Relaxed crystal structures

SmIrSb (Pnma), relaxed in r2SCAN+rVV10:
{"group": "Pnma", "cell": {"a": 7.267, "b": 4.532, "c": 7.89}, "sites": [["Sm", "4c", 0.0132, 0.25, 0.1928], ["Ir", "4c", 0.2955, 0.25, 0.911], ["Sb", "4c", 0.1775, 0.25, 0.5877]]}

HoPtSb (F-43m), relaxed in r2SCAN+rVV10:
{"group": "F-43m", "cell": {"a": 6.521}, "sites": [["Ho", "4a", 0, 0, 0], ["Pt", "4c", 0.25, 0.25, 0.25], ["Sb", "4b", 0.5, 0.5, 0.5]]}

SmNi2Sb2 (P4/nmm), relaxed in r2SCAN+rVV10:
{"group": "P4/nmm", "origin": 2, "cell": {"a": 4.414, "c": 9.867}, "sites": [["Sm", "2c", 0.25, 0.25, 0.2384], ["Ni", "2a", 0.75, 0.25, 0], ["Ni", "2c", 0.25, 0.25, 0.6239], ["Sb", "2b", 0.75, 0.25, 0.5], ["Sb", "2c", 0.25, 0.25, 0.8739]]}

ZrSb (P213), relaxed in r2SCAN+rVV10:
{"group": "P2_13", "cell": {"a": 5.654}, "sites": [["Zr", "4a", 0.1063, 0.1063, 0.1063], ["Sb", "4a", 0.4071, 0.4071, 0.4071]]}

Cu2Sb (P4/nmm), relaxed in r2SCAN+rVV10:
{"group": "P4/nmm", "origin": 2, "cell": {"a": 3.975, "c": 6.038}, "sites": [["Cu", "2a", 0.75, 0.25, 0], ["Cu", "2c", 0.25, 0.25, 0.2657], ["Sb", "2c", 0.25, 0.25, 0.7007]]}

Cu2Sb (P4/nmm), relaxed in PBEsol:
{"group": "P4/nmm", "origin": 2, "cell": {"a": 3.956, "c": 6.045}, "sites": [["Cu", "2a", 0.75, 0.25, 0], ["Cu", "2c", 0.25, 0.25, 0.2639], ["Sb", "2c", 0.25, 0.25, 0.6971]]}

Nd4Sb3 (I-43d), relaxed in r2SCAN+rVV10:
{"group": "I-43d", "cell": {"a": 9.46}, "sites": [["Nd", "16c", 0.0704, 0.0704, 0.0704], ["Sb", "12a", 0.375, 0, 0.25]]}

Y4Sb3 (I-43d), relaxed in r2SCAN+rVV10:
{"group": "I-43d", "cell": {"a": 9.19}, "sites": [["Y", "16c", 0.0722, 0.0722, 0.0722], ["Sb", "12a", 0.375, 0, 0.25]]}

YAgSb (F-43m), relaxed in r2SCAN+rVV10:
{"group": "F-43m", "cell": {"a": 6.699}, "sites": [["Ag", "4a", 0, 0, 0], ["Y", "4c", 0.25, 0.25, 0.25], ["Sb", "4d", 0.75, 0.75, 0.75]]}
